Relaxed surfaces of SbTe2 (P-3m1)

Miller indices refer to the conventional cell with roughly a = 4.2 Å, c = 6.1 Å. A slab's termination, or an adsorbate's site, needn't be the most stable one. Unless it was free, the lattice is the bulk crystal's, which may come from another functional.

A (0001) slab (2 Sb and 4 Te atoms), relaxed in r2SCAN+D4:
6
Lattice="4.1246 0 0 -2.0623 3.572 0 0 0 24.5105" pbc="T T F"
Te 2.062 1.191 7.197
Sb 0 0 9.008
Te 0 2.381 10.841
Te 2.062 1.191 13.67
Sb 0 0 15.502
Te 0 2.381 17.314

A (01-13) slab (8 Sb and 16 Te atoms), relaxed in r2SCAN+D4 with the first 9 atoms held:
24
Lattice="4.1246 0 0 -2.0623 12.5563 0 0 0 28.2643" pbc="T T F"
Te 2.062 4.12 11.816
Te 0 11.122 11.773
Sb 2.062 9.146 12.725
Te 0 1.615 13.634
Te 0 7.169 13.678
Sb 0 12.194 14.587
Te 2.062 4.663 15.496
Te 2.062 10.217 15.539
Sb 0 2.686 16.448
Sb 2.061 12.453 7.56
Te -0.001 10.554 7.927
Te -0.001 5.02 8.052
Sb 2.062 3.18 9.134
Te 2.06 8.14 9.884
Te -0.001 1.026 10.133
Sb -0.001 6.198 10.842
Te -0.001 7.8 17.181
Te 2.063 0.567 17.403
Sb 2.061 5.845 18.136
Te -0.001 3.888 19.4
Sb -0.002 9.365 19.62
Te 2.06 1.614 20.204
Te 2.06 7.937 20.953
Te 2.061 12.279 20.995
